Tetragonal Na2TeBr4I2 from first principles

This crystal was derived from K2TeBr4I2 (I4/m; itself a constructed crystal) by replacing K by Na.

How was it computed?
HSE06: hybrid DFT (our DFT code), gave the structure
r2SCAN: meta-GGA DFT (our DFT code), relaxed for itself
MACE-MPA-0: machine-learned potential, relaxed for itself
r2SCAN-L: meta-GGA DFT (VASP), at the HSE06 geometry

Computing times, on virtual CPUs of a shared Intel Xeon server
Method | k-points | One run
HSE06 (our DFT code) | 6×6×6 | 56 s on 12 CPUs
HSE06 (VASP) | 2×2×2 | not given
r2SCAN (our DFT code) | 6×6×6 | 2.6 min on 1 CPU
r2SCAN-L (VASP) | 6×6×6 | not given
MACE-MPA-0 | n/a | under 1 s on 1 CPU
One run is the wall time to compute the 9-atom cell from scratch, at fixed geometry with those k-points, plus any analysis of its bands, orbitals and charges, which differs between methods. Semilocal runs correct the energies, forces and stresses of HSE06 (VASP) for a coarse k-mesh, and a single run's time leaves them out.

The cell's proportions changed by 33% as it relaxed. A machine-learned potential finds that this structure, once disturbed, distorts and gains at least 52 meV per atom. Spin-orbit coupling is left out of the properties listed below, though the crystal holds I and Te. The formation energy's elemental references include the Br2 molecule and the I2 molecule. r2SCAN-L is an orbital-free form of r2SCAN, which takes the density's Laplacian in place of the kinetic energy density. r2SCAN-L typically makes a semiconductor's gap 0.8 eV too narrow.

Where are the atoms?
Tetragonal, I4/m (No. 87), with a = 8.506 Å, c = 9.520 Å
Na 4d (0, 1/2, 1/4)
Br 8h (0.093, 0.306, 0)
Te 2a (0, 0, 0)
I 4e (0, 0, 0.306)

Na has 4 Br at 3.00 Å; Te has 4 Br at 2.72 and 2 I at 2.91 Å.

What does the calculation predict?
Method | Band gap (eV) | Formation energy (eV/atom) | Volume per atom (Å³) | Highest TO phonon at Γ (cm⁻¹)
HSE06 | 2.04 | −0.898 | 38.27 | n/a
r2SCAN | 1.75 | −1.013 | 37.28 | n/a
MACE-MPA-0 | n/a | −0.966 | 40.68 | 153
r2SCAN-L | 1.67 | n/a | n/a | n/a

In HSE06 the gap is nearly direct; the conduction edge is mainly Te p and I p. Local-orbital PBEsol in the program SIESTA disagrees on the volume per atom, giving 33.34 Å³.

What is known of its stability?
At 0 K, PBEsol in our DFT code finds it unstable, with imaginary vibration at the zone centre (down to 33i cm⁻¹).